Relaxed crystal structures

LuCuGa2 (Cmcm), relaxed in r2SCAN:
{"group": "Cmcm", "cell": {"a": 4.197, "b": 9.9, "c": 6.476}, "sites": [["Lu", "4c", 0, 0.0841, 0.25], ["Cu", "4c", 0, 0.7953, 0.25], ["Ga", "8f", 0, 0.3716, 0.052]]}

TmAuGa2 (Cmcm), relaxed in r2SCAN:
{"group": "Cmcm", "cell": {"a": 4.42, "b": 10.178, "c": 6.597}, "sites": [["Tm", "4c", 0, 0.0891, 0.25], ["Au", "4c", 0, 0.7968, 0.25], ["Ga", "8f", 0, 0.3803, 0.0505]]}
